Relaxed structures from a DFT study of an N vacancy near the interface of pseudomorphic Al0.25Ga0.75N on GaN(0001)

They can include metastable forms and reference structures, such as a clean host or a free molecule. Learned potentials proposed many of the starting structures, and made any amorphous part.

A periodic cell (Al20Ga140N159, charge +2, net moment 1 μB), relaxed in r2SCAN:
319
Lattice="12.7344 0 0 0 11.0283 0 0 0 25.7721" pbc="T T T"
N -0.001 1.84 0.71
N 3.184 1.838 0.666
N 6.366 1.841 0.699
N 9.548 1.839 0.666
N 1.589 4.595 0.711
N 4.776 4.595 0.716
N 7.956 4.595 0.716
N 11.143 4.595 0.711
N -0.001 7.353 0.664
N 3.183 7.355 0.711
N 6.366 7.353 0.666
N 9.549 7.355 0.711
N 1.593 10.109 0.71
N 4.773 10.11 0.714
N 7.959 10.11 0.713
N 11.139 10.109 0.71
Ga 1.584 6.438 1.349
Ga 11.148 6.438 1.349
Ga -0.001 9.184 1.347
Ga 1.594 0.921 1.351
Ga 4.768 0.924 1.353
Ga 7.964 0.924 1.352
Ga 11.138 0.921 1.351
Ga 3.178 3.671 1.354
Ga 6.366 3.677 1.364
Ga 9.553 3.671 1.354
Ga 12.733 3.677 1.361
Ga 4.779 6.44 1.354
Ga 7.953 6.44 1.354
Ga 3.178 9.19 1.363
Ga 6.366 9.183 1.355
Ga 9.553 9.19 1.363
N 1.593 0.921 3.295
N 4.774 0.921 3.295
N 7.958 0.921 3.295
N 11.139 0.921 3.295
N 3.183 3.674 3.297
N 6.366 3.675 3.302
N 9.549 3.674 3.297
N 12.733 3.676 3.303
N 1.589 6.435 3.295
N 4.776 6.435 3.297
N 7.955 6.435 3.297
N 11.143 6.435 3.295
N 3.183 9.191 3.303
N 6.366 9.189 3.297
N 9.549 9.191 3.303
N 12.733 9.189 3.294
Ga -0.001 1.838 3.941
Ga 3.182 1.838 3.946
Ga 6.366 1.838 3.945
Ga 9.55 1.838 3.946
Ga 1.591 4.597 3.942
Ga 4.773 4.596 3.943
Ga 7.959 4.596 3.943
Ga 11.141 4.597 3.942
Ga -0.001 7.353 3.943
Ga 3.182 7.352 3.942
Ga 6.366 7.352 3.947
Ga 9.55 7.352 3.942
Ga 1.589 10.11 3.941
Ga 4.774 10.11 3.943
Ga 7.957 10.11 3.943
Ga 11.143 10.11 3.941
N -0.001 1.838 5.89
N 3.183 1.838 5.892
N 6.366 1.838 5.892
N 9.549 1.838 5.892
N 1.591 4.595 5.89
N 4.774 4.595 5.891
N 7.958 4.595 5.891
N 11.141 4.595 5.89
N -0.001 7.353 5.891
N 3.183 7.352 5.891
N 6.366 7.353 5.894
N 9.549 7.352 5.891
N 1.591 10.11 5.89
N 4.775 10.11 5.891
N 7.957 10.11 5.891
N 11.142 10.11 5.89
Ga 1.59 0.919 6.53
Ga 4.774 0.919 6.532
Ga 7.957 0.919 6.532
Ga 11.142 0.919 6.53
Ga -0.001 3.676 6.53
Ga 3.182 3.677 6.531
Ga 6.366 3.676 6.532
Ga 9.55 3.677 6.531
Ga 1.591 6.433 6.53
Ga 4.774 6.433 6.531
Ga 7.958 6.433 6.531
Ga 11.141 6.433 6.53
Ga -0.001 9.191 6.529
Ga 3.182 9.191 6.53
Ga 6.366 9.191 6.532
Ga 9.55 9.191 6.53
N 1.591 0.919 8.482
N 4.775 0.919 8.485
N 7.957 0.919 8.485
N 11.141 0.919 8.482
N 3.183 3.676 8.483
N 6.366 3.676 8.487
N 9.549 3.676 8.483
N 12.733 3.676 8.484
N 1.591 6.433 8.482
N 4.774 6.433 8.483
N 7.958 6.433 8.483
N 11.141 6.433 8.482
N -0.001 9.191 8.481
N 3.183 9.191 8.485
N 6.366 9.191 8.484
N 9.549 9.191 8.485
Ga -0.001 1.837 9.116
Ga 3.182 1.838 9.116
Ga 6.366 1.837 9.12
Ga 9.55 1.838 9.116
Ga 1.591 4.596 9.116
Ga 4.773 4.596 9.119
Ga 7.959 4.596 9.119
Ga 11.141 4.596 9.116
Ga -0.001 7.352 9.114
Ga 3.182 7.351 9.117
Ga 6.366 7.352 9.115
Ga 9.55 7.351 9.117
Ga 1.589 10.11 9.116
Ga 4.775 10.11 9.118
Ga 7.957 10.11 9.118
Ga 11.143 10.11 9.116
N -0.001 1.835 11.074
N 3.183 1.838 11.073
N 6.366 1.835 11.081
N 9.549 1.838 11.073
N 1.593 4.596 11.074
N 4.773 4.596 11.078
N 7.96 4.596 11.078
N 11.139 4.596 11.074
N 3.182 7.349 11.074
N 9.55 7.349 11.074
N -0.001 7.352 11.069
N 6.366 7.352 11.07
N 1.588 10.11 11.074
N 4.776 10.111 11.078
N 7.956 10.111 11.078
N 11.144 10.11 11.074
Ga 1.591 0.919 11.704
Ga 4.772 0.92 11.708
Ga 7.96 0.92 11.708
Ga 11.141 0.919 11.704
Ga -0.001 3.676 11.694
Ga 3.181 3.675 11.705
Ga 6.366 3.676 11.697
Ga 9.551 3.675 11.705
Ga 1.588 6.434 11.705
Ga 4.775 6.435 11.705
Ga 7.957 6.435 11.705
Ga 11.144 6.434 11.705
Ga -0.001 9.188 11.705
Ga 3.18 9.189 11.693
Ga 6.366 9.187 11.704
Ga 9.551 9.189 11.693
N 12.733 3.675 13.647
N 3.18 9.189 13.647
N 9.551 9.189 13.647
N 1.62 0.936 13.671
N 4.744 0.937 13.681
N 7.988 0.937 13.681
N 11.111 0.936 13.671
N 3.181 3.641 13.672
N 9.55 3.641 13.672
N 6.366 3.676 13.657
N 1.559 6.45 13.67
N 4.804 6.452 13.672
N 7.928 6.451 13.672
N 11.173 6.451 13.67
N 6.366 9.153 13.672
N 12.733 9.154 13.67
Ga -0.001 1.838 14.275
Al 3.177 1.84 14.26
Ga 6.366 1.839 14.274
Al 9.555 1.84 14.26
Ga 1.588 4.596 14.274
Ga 4.77 4.598 14.272
Ga 7.962 4.598 14.272
Ga 11.144 4.596 14.274
Al 6.366 7.35 14.263
Al -0.001 7.352 14.264
Ga 3.18 7.351 14.274
Ga 9.552 7.351 14.274
Ga 1.589 10.109 14.275
Ga 4.772 10.102 14.268
Ga 7.96 10.102 14.268
Ga 11.143 10.108 14.275
N 3.176 1.84 16.166
N 9.556 1.84 16.166
N -0.001 1.874 16.241
N 1.559 4.577 16.24
N 4.801 4.581 16.242
N 7.931 4.58 16.242
N 11.173 4.577 16.24
N -0.001 7.352 16.164
N 3.18 7.386 16.241
N 6.366 7.351 16.166
N 9.552 7.386 16.241
N 1.62 10.092 16.241
N 4.741 10.083 16.24
N 7.99 10.084 16.24
N 11.111 10.091 16.241
N 6.366 1.873 16.27
Ga 1.589 0.919 16.832
Ga 4.745 0.908 16.791
Ga 7.986 0.908 16.791
Ga 11.143 0.919 16.832
Ga 3.176 3.674 16.83
Al 6.366 3.698 16.802
Ga 9.556 3.674 16.83
Al 12.733 3.676 16.83
Ga 1.582 6.435 16.832
Ga 4.776 6.442 16.83
Ga 7.956 6.442 16.83
Ga 11.15 6.436 16.832
Al 3.175 9.185 16.828
Ga 6.366 9.178 16.828
Al 9.557 9.185 16.828
Ga 12.733 9.181 16.833
N 6.366 3.687 18.736
N 12.733 3.676 18.729
N 3.18 9.19 18.729
N 9.552 9.19 18.729
N 1.625 0.938 18.8
N 4.732 0.927 18.802
N 8 0.927 18.802
N 11.107 0.938 18.8
N 3.183 3.638 18.8
N 9.549 3.638 18.8
N 1.556 6.451 18.797
N 4.807 6.452 18.799
N 7.925 6.452 18.799
N 11.176 6.451 18.797
N 6.366 9.15 18.799
N 12.733 9.152 18.799
Ga 6.366 1.832 19.117
Ga -0.001 1.847 19.389
Al 3.171 1.846 19.388
Al 9.561 1.846 19.389
Ga 1.579 4.595 19.396
Ga 4.761 4.602 19.386
Ga 7.971 4.602 19.386
Ga 11.153 4.595 19.396
Al 6.366 7.348 19.395
Al -0.001 7.352 19.396
Ga 3.175 7.355 19.389
Ga 9.557 7.356 19.389
Ga 1.591 10.105 19.395
Ga 4.766 10.084 19.384
Ga 7.966 10.084 19.384
Ga 11.141 10.105 19.395
N 3.188 1.847 21.286
N 9.544 1.847 21.286
N -0.001 7.352 21.289
N 6.366 7.352 21.291
N 12.733 1.882 21.354
N 1.559 4.574 21.359
N 4.796 4.582 21.352
N 7.936 4.582 21.352
N 11.172 4.574 21.359
N 3.174 7.388 21.353
N 9.558 7.389 21.353
N 1.623 10.094 21.359
N 4.742 10.076 21.352
N 7.989 10.076 21.352
N 11.109 10.094 21.359
Ga 4.606 0.823 22.026
Ga 8.126 0.823 22.026
Ga 1.569 0.915 21.974
Ga 11.163 0.915 21.974
Ga 3.168 3.679 21.983
Ga 9.563 3.679 21.983
Al 12.733 3.681 21.971
Al 6.366 3.922 22.047
Ga 1.575 6.434 21.971
Ga 11.157 6.434 21.971
Ga 4.763 6.472 21.974
Ga 7.968 6.473 21.974
Al 3.157 9.171 21.972
Ga 6.366 9.171 21.983
Al 9.574 9.171 21.972
Ga 12.733 9.177 21.97
N 1.627 0.941 23.92
N 4.742 0.94 23.921
N 7.99 0.94 23.921
N 11.104 0.941 23.92
N 3.181 3.638 23.925
N 9.55 3.638 23.925
N 6.366 3.678 23.864
N 12.733 3.677 23.859
N 1.555 6.455 23.922
N 4.809 6.452 23.921
N 7.923 6.452 23.921
N 11.176 6.455 23.922
N 6.366 9.147 23.924
N 3.184 9.192 23.857
N 9.547 9.192 23.857
N 12.733 9.153 23.921
Ga -0.001 1.848 24.542
Ga 6.366 1.845 24.541
Ga 1.578 4.599 24.542
Ga 11.154 4.599 24.542
Al -0.001 7.355 24.546
Ga 3.175 7.357 24.543
Ga 9.557 7.357 24.543
Ga 1.591 10.107 24.541
Ga 11.141 10.107 24.541
Al 3.166 1.851 24.558
Al 9.566 1.851 24.558
Ga 4.755 4.603 24.559
Ga 7.977 4.603 24.559
Al 6.366 7.346 24.552
Ga 4.77 10.084 24.556
Ga 7.962 10.084 24.556

A periodic cell (Al20Ga140N159, charge +3), relaxed in r2SCAN:
319
Lattice="12.7344 0 0 0 11.0283 0 0 0 25.7721" pbc="T T T"
N -0.001 1.84 0.713
N 3.183 1.839 0.674
N 6.366 1.839 0.689
N 9.549 1.839 0.674
N 1.589 4.594 0.713
N 4.775 4.594 0.723
N 7.957 4.594 0.723
N 11.143 4.594 0.713
N -0.001 7.353 0.665
N 3.184 7.354 0.712
N 6.366 7.351 0.668
N 9.548 7.354 0.712
N 1.593 10.109 0.71
N 4.773 10.108 0.722
N 7.959 10.108 0.722
N 11.139 10.109 0.71
Ga 1.592 0.919 1.361
Ga 4.768 0.923 1.36
Ga 7.963 0.923 1.361
Ga 11.14 0.919 1.361
Ga 3.175 3.672 1.367
Ga 6.366 3.675 1.371
Ga 9.556 3.672 1.367
Ga 12.733 3.677 1.37
Ga 1.582 6.437 1.356
Ga 4.779 6.442 1.364
Ga 7.953 6.442 1.364
Ga 11.15 6.437 1.356
Ga -0.001 9.182 1.354
Ga 3.175 9.188 1.373
Ga 6.366 9.179 1.369
Ga 9.557 9.188 1.373
N 1.593 0.92 3.299
N 4.774 0.921 3.296
N 7.957 0.921 3.296
N 11.139 0.92 3.299
N 3.182 3.674 3.302
N 6.366 3.673 3.303
N 9.55 3.674 3.302
N 12.733 3.676 3.306
N 1.589 6.435 3.297
N 4.776 6.434 3.301
N 7.955 6.434 3.301
N 11.143 6.435 3.297
N 3.182 9.191 3.307
N 6.366 9.188 3.303
N 9.549 9.191 3.307
N 12.733 9.189 3.296
Ga -0.001 1.838 3.949
Ga 1.59 4.597 3.949
Ga 11.142 4.597 3.949
Ga -0.001 7.353 3.949
Ga 3.181 7.351 3.95
Ga 9.551 7.351 3.95
Ga 1.588 10.109 3.949
Ga 11.144 10.109 3.949
Ga 3.182 1.838 3.953
Ga 6.366 1.837 3.953
Ga 9.55 1.838 3.953
Ga 4.774 4.595 3.95
Ga 7.958 4.595 3.95
Ga 6.366 7.351 3.957
Ga 4.774 10.11 3.95
Ga 7.958 10.11 3.95
N -0.001 1.838 5.894
N 3.184 1.838 5.896
N 6.366 1.838 5.896
N 9.549 1.838 5.896
N 1.591 4.595 5.894
N 4.775 4.595 5.894
N 7.957 4.595 5.894
N 11.141 4.595 5.894
N -0.001 7.352 5.893
N 3.183 7.352 5.894
N 6.366 7.353 5.899
N 9.549 7.352 5.894
N 1.591 10.109 5.893
N 4.775 10.111 5.894
N 7.957 10.111 5.894
N 11.142 10.109 5.893
Ga 1.59 0.919 6.534
Ga 4.774 0.919 6.537
Ga 7.957 0.919 6.537
Ga 11.142 0.919 6.534
Ga 3.183 3.676 6.535
Ga 6.366 3.676 6.538
Ga 9.549 3.676 6.535
Ga 12.733 3.676 6.534
Ga 1.59 6.433 6.533
Ga 4.773 6.433 6.536
Ga 7.959 6.433 6.536
Ga 11.142 6.433 6.533
Ga -0.001 9.19 6.533
Ga 3.182 9.191 6.534
Ga 6.366 9.192 6.536
Ga 9.55 9.191 6.534
N 1.591 0.919 8.485
N 4.775 0.919 8.489
N 7.957 0.919 8.489
N 11.141 0.919 8.485
N 3.183 3.676 8.487
N 6.366 3.675 8.491
N 9.549 3.676 8.487
N 12.733 3.676 8.486
N 1.591 6.433 8.483
N 4.774 6.432 8.486
N 7.958 6.432 8.486
N 11.141 6.433 8.483
N 3.183 9.191 8.488
N 6.366 9.191 8.488
N 9.549 9.191 8.488
N 12.733 9.191 8.483
Ga -0.001 1.837 9.116
Ga 3.183 1.838 9.118
Ga 6.366 1.837 9.123
Ga 9.55 1.838 9.118
Ga 1.591 4.596 9.116
Ga 4.774 4.595 9.121
Ga 7.959 4.595 9.12
Ga 11.141 4.596 9.116
Ga -0.001 7.352 9.114
Ga 3.182 7.351 9.117
Ga 6.366 7.352 9.114
Ga 9.55 7.351 9.116
Ga 1.589 10.11 9.116
Ga 4.775 10.111 9.12
Ga 7.957 10.111 9.12
Ga 11.143 10.11 9.116
N -0.001 1.836 11.074
N 3.184 1.837 11.076
N 6.366 1.836 11.087
N 9.548 1.837 11.076
N 1.592 4.597 11.074
N 4.774 4.596 11.082
N 7.958 4.596 11.082
N 11.14 4.597 11.074
N 3.182 7.349 11.075
N 9.55 7.349 11.075
N -0.001 7.352 11.069
N 6.366 7.352 11.07
N 1.587 10.11 11.074
N 4.776 10.112 11.082
N 7.956 10.112 11.082
N 11.145 10.11 11.074
Ga 1.59 0.918 11.7
Ga 4.772 0.92 11.708
Ga 7.96 0.92 11.708
Ga 11.142 0.918 11.7
Ga 3.18 3.676 11.7
Ga 6.366 3.676 11.699
Ga 9.552 3.676 11.7
Ga 12.733 3.676 11.69
Ga 1.588 6.434 11.701
Ga 4.775 6.436 11.7
Ga 7.957 6.436 11.7
Ga 11.144 6.434 11.701
Ga -0.001 9.187 11.701
Ga 3.179 9.189 11.689
Ga 6.366 9.187 11.699
Ga 9.553 9.189 11.689
N 12.733 3.676 13.645
N 3.178 9.189 13.645
N 9.553 9.189 13.645
N 1.619 0.936 13.668
N 4.745 0.938 13.692
N 7.987 0.938 13.692
N 11.113 0.935 13.668
N 3.179 3.643 13.669
N 9.552 3.643 13.669
N 6.366 3.675 13.668
N 1.559 6.451 13.669
N 4.804 6.454 13.67
N 7.928 6.454 13.67
N 11.173 6.451 13.669
N 6.366 9.151 13.67
N 12.733 9.155 13.669
Al 3.171 1.843 14.25
Al 9.561 1.843 14.25
Ga -0.001 1.839 14.267
Ga 6.366 1.839 14.273
Ga 1.586 4.598 14.268
Ga 4.763 4.603 14.26
Ga 7.968 4.602 14.26
Ga 11.145 4.598 14.268
Al 6.366 7.349 14.257
Al -0.001 7.353 14.258
Ga 3.178 7.351 14.268
Ga 9.554 7.351 14.268
Ga 1.587 10.109 14.268
Ga 4.771 10.096 14.257
Ga 7.961 10.096 14.257
Ga 11.145 10.109 14.268
N 3.166 1.845 16.158
N 9.566 1.846 16.158
N -0.001 1.876 16.239
N 1.558 4.577 16.238
N 4.793 4.589 16.234
N 7.939 4.589 16.234
N 11.174 4.578 16.238
N -0.001 7.353 16.162
N 3.177 7.386 16.238
N 6.366 7.351 16.165
N 9.555 7.386 16.238
N 1.619 10.093 16.239
N 4.739 10.074 16.234
N 7.993 10.074 16.234
N 11.112 10.093 16.239
N 6.366 1.873 16.32
Ga 1.583 0.919 16.824
Ga 4.714 0.891 16.759
Ga 8.018 0.891 16.759
Ga 11.149 0.918 16.824
Ga 3.173 3.678 16.822
Al 6.366 3.732 16.773
Ga 9.559 3.678 16.822
Al 12.733 3.678 16.823
Ga 1.579 6.435 16.824
Ga 4.773 6.448 16.822
Ga 7.959 6.448 16.822
Ga 11.153 6.435 16.824
Al 3.169 9.181 16.82
Ga 6.366 9.176 16.82
Al 9.563 9.181 16.82
Ga 12.733 9.181 16.825
N 6.366 3.709 18.717
N 12.733 3.677 18.725
N 3.179 9.191 18.725
N 9.553 9.191 18.725
N 1.625 0.939 18.797
N 4.723 0.923 18.792
N 8.008 0.923 18.792
N 11.107 0.939 18.797
N 3.184 3.639 18.798
N 9.547 3.639 18.798
N 1.555 6.449 18.793
N 11.177 6.45 18.793
N 4.807 6.456 18.797
N 7.925 6.456 18.797
N 6.366 9.153 18.8
N 12.733 9.152 18.796
Ga 6.366 1.835 18.855
Ga -0.001 1.85 19.374
Al 3.17 1.847 19.376
Al 9.562 1.847 19.376
Ga 1.579 4.596 19.39
Ga 4.76 4.606 19.374
Ga 7.972 4.606 19.374
Ga 11.153 4.596 19.39
Al 6.366 7.349 19.388
Al -0.001 7.352 19.39
Ga 3.17 7.354 19.375
Ga 9.562 7.354 19.375
Ga 1.589 10.106 19.386
Ga 4.764 10.084 19.37
Ga 7.968 10.084 19.37
Ga 11.143 10.106 19.386
N -0.001 1.89 21.344
N 3.179 1.853 21.28
N 9.553 1.853 21.28
N 4.788 4.592 21.346
N 7.944 4.591 21.346
N -0.001 7.351 21.285
N 3.162 7.383 21.343
N 6.366 7.355 21.291
N 9.57 7.382 21.343
N 4.736 10.061 21.348
N 7.996 10.061 21.348
N 1.56 4.571 21.356
N 11.172 4.571 21.356
N 1.622 10.096 21.357
N 11.11 10.096 21.357
Ga 1.54 0.916 21.973
Ga 11.192 0.916 21.973
Ga 3.165 3.685 21.991
Ga 9.567 3.685 21.991
Al 12.733 3.685 21.971
Ga 1.568 6.427 21.971
Ga 11.164 6.427 21.971
Ga 4.747 6.497 21.971
Ga 7.985 6.497 21.971
Al 3.138 9.147 21.969
Al 9.594 9.147 21.969
Ga 6.366 9.17 21.992
Ga 12.733 9.172 21.97
Ga 4.422 0.722 22.093
Ga 8.311 0.722 22.093
Al 6.366 4.113 22.108
N 1.628 0.942 23.916
N 4.736 0.936 23.926
N 7.997 0.936 23.926
N 11.104 0.942 23.916
N 3.18 3.638 23.928
N 9.552 3.638 23.928
N 6.366 3.681 23.867
N 12.733 3.676 23.858
N 4.809 6.449 23.917
N 7.923 6.449 23.917
N 1.555 6.454 23.92
N 11.177 6.454 23.92
N 6.366 9.145 23.928
N 3.185 9.192 23.853
N 9.547 9.192 23.853
N 12.733 9.153 23.919
Ga 6.366 1.846 24.537
Ga 1.574 4.601 24.549
Ga 11.158 4.601 24.549
Al -0.001 7.355 24.55
Ga 1.589 10.105 24.547
Ga 11.143 10.105 24.547
Ga -0.001 1.851 24.551
Al 3.155 1.859 24.577
Al 9.578 1.859 24.577
Ga 4.741 4.606 24.578
Ga 7.991 4.606 24.578
Al 6.366 7.341 24.559
Ga 3.171 7.354 24.55
Ga 9.561 7.354 24.55
Ga 4.77 10.066 24.577
Ga 7.962 10.067 24.577

A periodic cell (Al20Ga140N159, charge -2, net moment 1 μB), relaxed in r2SCAN:
319
Lattice="12.7344 0 0 0 11.0283 0 0 0 25.7721" pbc="T T T"
N 3.174 1.824 0.676
N 6.365 1.826 0.719
N 9.557 1.824 0.676
N 12.733 1.821 0.709
N 1.589 4.577 0.708
N 4.784 4.569 0.681
N 7.948 4.569 0.681
N 11.143 4.577 0.707
N 3.182 7.331 0.71
N 6.366 7.329 0.664
N 9.55 7.332 0.71
N 12.733 7.335 0.663
N 1.593 10.09 0.715
N 4.773 10.078 0.733
N 7.958 10.078 0.732
N 11.139 10.09 0.715
Ga 1.593 0.906 1.338
Ga 4.767 0.904 1.327
Ga 7.964 0.904 1.327
Ga 11.138 0.906 1.338
Ga 3.187 3.656 1.326
Ga 6.366 3.657 1.343
Ga 9.545 3.656 1.326
Ga 12.733 3.658 1.342
Ga 1.584 6.417 1.332
Ga 4.78 6.408 1.322
Ga 7.951 6.408 1.322
Ga 11.147 6.417 1.332
Ga 6.366 9.157 1.347
Ga 12.733 9.167 1.335
Ga 3.18 9.167 1.352
Ga 9.551 9.167 1.352
N 1.591 0.907 3.295
N 4.772 0.907 3.289
N 7.96 0.907 3.289
N 11.141 0.907 3.294
N -0.001 3.663 3.296
N 3.184 3.664 3.286
N 6.366 3.666 3.297
N 9.548 3.664 3.286
N 1.588 6.421 3.289
N 4.776 6.418 3.283
N 7.956 6.418 3.283
N 11.144 6.421 3.289
N -0.001 9.175 3.292
N 3.18 9.175 3.304
N 6.366 9.171 3.301
N 9.552 9.175 3.304
Ga 3.183 1.827 3.928
Ga 6.366 1.824 3.923
Ga 9.549 1.827 3.928
Ga 12.733 1.826 3.93
Ga 1.592 4.583 3.925
Ga 4.774 4.583 3.928
Ga 7.958 4.583 3.928
Ga 11.14 4.583 3.925
Ga -0.001 7.34 3.932
Ga 3.183 7.336 3.927
Ga 6.366 7.335 3.93
Ga 9.549 7.336 3.927
Ga 1.589 10.098 3.931
Ga 4.774 10.098 3.928
Ga 7.958 10.098 3.928
Ga 11.143 10.098 3.931
N 3.182 1.833 5.884
N 6.366 1.832 5.881
N 9.55 1.833 5.884
N 12.733 1.833 5.886
N 1.59 4.59 5.882
N 4.773 4.59 5.884
N 7.958 4.59 5.884
N 11.141 4.59 5.882
N 3.182 7.345 5.883
N 6.366 7.344 5.885
N 9.549 7.345 5.883
N 12.733 7.347 5.886
N 1.589 10.104 5.886
N 4.773 10.104 5.885
N 7.958 10.104 5.884
N 11.142 10.104 5.886
Ga 1.59 0.914 6.522
Ga 4.774 0.914 6.52
Ga 7.957 0.914 6.52
Ga 11.141 0.914 6.522
Ga 3.182 3.671 6.521
Ga 6.366 3.67 6.52
Ga 9.55 3.671 6.521
Ga 12.733 3.671 6.522
Ga 1.591 6.428 6.522
Ga 4.773 6.427 6.522
Ga 7.958 6.427 6.522
Ga 11.141 6.428 6.522
Ga 3.182 9.185 6.522
Ga 6.366 9.185 6.519
Ga 9.55 9.185 6.522
Ga 12.733 9.185 6.525
N 1.59 0.92 8.477
N 4.774 0.92 8.475
N 7.958 0.92 8.475
N 11.143 0.92 8.477
N -0.001 3.677 8.479
N 3.182 3.678 8.476
N 6.366 3.678 8.478
N 9.551 3.678 8.476
N 1.59 6.434 8.477
N 4.774 6.435 8.477
N 7.959 6.435 8.477
N 11.142 6.434 8.477
N -0.001 9.192 8.48
N 3.182 9.192 8.479
N 6.366 9.193 8.474
N 9.551 9.192 8.479
Ga -0.001 1.839 9.118
Ga 3.182 1.839 9.112
Ga 6.366 1.838 9.114
Ga 9.55 1.839 9.112
Ga 1.591 4.598 9.116
Ga 4.773 4.598 9.114
Ga 7.96 4.598 9.114
Ga 11.141 4.598 9.116
Ga -0.001 7.354 9.116
Ga 3.181 7.354 9.116
Ga 6.366 7.356 9.111
Ga 9.551 7.354 9.116
Ga 1.589 10.112 9.119
Ga 4.776 10.112 9.115
Ga 7.957 10.112 9.115
Ga 11.143 10.112 9.119
N 3.18 1.845 11.064
N 6.366 1.843 11.069
N 9.551 1.845 11.064
N 12.733 1.843 11.075
N 1.591 4.605 11.072
N 4.769 4.606 11.069
N 7.962 4.606 11.069
N 11.141 4.605 11.072
N 3.179 7.361 11.071
N 6.366 7.364 11.062
N 9.552 7.361 11.071
N 12.733 7.361 11.069
N 1.587 10.12 11.075
N 4.776 10.119 11.07
N 7.956 10.119 11.07
N 11.144 10.12 11.075
Ga 1.592 0.929 11.718
Ga 4.771 0.929 11.711
Ga 7.96 0.929 11.71
Ga 11.14 0.929 11.718
Ga 3.179 3.681 11.708
Ga 6.366 3.686 11.695
Ga 9.552 3.681 11.708
Ga 12.733 3.684 11.705
Ga 1.588 6.443 11.714
Ga 4.775 6.447 11.705
Ga 7.957 6.447 11.705
Ga 11.143 6.443 11.714
Ga 3.182 9.201 11.704
Ga 6.366 9.2 11.713
Ga 9.549 9.201 11.704
Ga 12.733 9.198 11.717
N 6.366 3.696 13.638
N 1.622 0.952 13.678
N 4.742 0.953 13.666
N 7.99 0.953 13.666
N 11.111 0.952 13.678
N 3.176 3.65 13.664
N 9.556 3.65 13.664
N -0.001 3.687 13.652
N 1.559 6.465 13.674
N 4.804 6.475 13.66
N 7.929 6.475 13.66
N 11.174 6.465 13.673
N -0.001 9.169 13.678
N 3.183 9.21 13.651
N 6.366 9.175 13.672
N 9.55 9.21 13.651
Ga -0.001 1.851 14.303
Al 3.186 1.851 14.284
Ga 6.366 1.855 14.282
Al 9.547 1.851 14.284
Ga 1.59 4.607 14.293
Ga 4.765 4.617 14.266
Ga 7.967 4.616 14.266
Ga 11.142 4.607 14.293
Al -0.001 7.367 14.282
Ga 3.182 7.372 14.29
Al 6.366 7.372 14.271
Ga 9.551 7.372 14.29
Ga 1.591 10.126 14.299
Ga 4.775 10.131 14.299
Ga 7.957 10.131 14.299
Ga 11.141 10.126 14.299
N 3.191 1.852 16.177
N 6.366 1.91 16.224
N 9.542 1.852 16.176
N 1.558 4.592 16.248
N 4.783 4.611 16.206
N 7.949 4.611 16.205
N 11.174 4.592 16.248
N -0.001 7.37 16.174
N 3.178 7.415 16.242
N 6.366 7.375 16.16
N 9.554 7.415 16.242
N -0.001 1.886 16.26
N 1.621 10.114 16.254
N 4.746 10.122 16.252
N 7.986 10.123 16.251
N 11.112 10.114 16.254
Al 6.366 3.73 16.778
Ga 4.778 6.46 16.841
Ga 7.954 6.46 16.841
Ga 1.608 0.945 16.873
Ga 11.124 0.945 16.873
Ga 4.794 0.96 16.888
Ga 7.939 0.96 16.887
Al -0.001 3.69 16.854
Ga 3.186 3.682 16.851
Ga 9.546 3.682 16.851
Ga 1.586 6.453 16.853
Ga 11.146 6.453 16.853
Ga -0.001 9.202 16.86
Al 3.186 9.218 16.852
Ga 6.366 9.205 16.855
Al 9.546 9.218 16.852
N 6.366 3.843 18.606
N -0.001 3.685 18.742
N 3.184 9.218 18.737
N 9.548 9.219 18.737
N 1.642 0.961 18.833
N 4.79 0.98 18.834
N 7.944 0.979 18.833
N 11.091 0.961 18.833
N 3.188 3.646 18.807
N 9.545 3.646 18.806
N 1.558 6.462 18.808
N 4.794 6.498 18.791
N 7.938 6.499 18.791
N 11.174 6.462 18.808
N -0.001 9.166 18.816
N 6.366 9.169 18.802
Al 3.236 1.843 19.448
Al 9.498 1.843 19.448
Ga -0.001 1.852 19.427
Ga 1.591 4.594 19.413
Ga 4.782 4.632 19.376
Ga 7.951 4.633 19.376
Ga 11.141 4.594 19.413
Al -0.001 7.359 19.413
Ga 3.179 7.387 19.412
Al 6.366 7.373 19.4
Ga 9.553 7.387 19.411
Ga 1.602 10.122 19.421
Ga 4.782 10.142 19.419
Ga 7.95 10.142 19.418
Ga 11.13 10.122 19.421
Ga 6.369 2.085 19.582
N 3.301 1.79 21.341
N 9.431 1.79 21.34
N 4.785 4.604 21.338
N 7.95 4.607 21.338
N -0.001 7.338 21.302
N 6.366 7.325 21.288
N 12.733 1.852 21.383
N 1.563 4.545 21.371
N 11.169 4.545 21.37
N 3.165 7.377 21.369
N 9.567 7.379 21.369
N 4.729 10.011 21.361
N 8.001 10.014 21.361
N 1.623 10.081 21.376
N 11.109 10.082 21.376
Al 6.369 3.66 21.786
Ga 5.02 0.817 22.049
Ga 7.709 0.821 22.049
Ga 1.649 0.914 21.976
Ga 11.083 0.914 21.976
Ga 3.21 3.632 21.963
Ga 9.523 3.632 21.962
Al 12.733 3.652 21.974
Ga 1.584 6.41 21.968
Ga 4.774 6.437 21.964
Ga 7.959 6.438 21.964
Ga 11.148 6.412 21.968
Ga 6.365 9.146 21.966
Al 3.175 9.17 21.977
Al 9.557 9.173 21.977
Ga 12.733 9.177 21.974
N 6.366 3.607 23.747
N 1.623 0.919 23.934
N 11.108 0.919 23.934
N 3.182 3.611 23.924
N 9.55 3.611 23.923
N 12.733 3.656 23.867
N 1.554 6.43 23.927
N 4.811 6.426 23.923
N 7.92 6.427 23.923
N 11.178 6.43 23.927
N 6.366 9.118 23.935
N 12.733 9.13 23.932
N 3.179 9.16 23.873
N 9.552 9.161 23.872
N 4.717 0.895 24.013
N 8.013 0.896 24.012
Al 3.178 1.814 24.545
Ga 6.365 1.801 24.528
Al 9.553 1.814 24.545
Ga 12.733 1.82 24.524
Ga 4.796 4.549 24.483
Ga 7.936 4.55 24.483
Ga 1.591 4.57 24.524
Ga 11.141 4.57 24.524
Ga 3.183 7.327 24.528
Al 6.366 7.325 24.536
Ga 9.549 7.328 24.528
Al 12.733 7.332 24.535
Ga 1.596 10.087 24.532
Ga 11.135 10.088 24.532
Ga 4.768 10.068 24.552
Ga 7.963 10.069 24.552
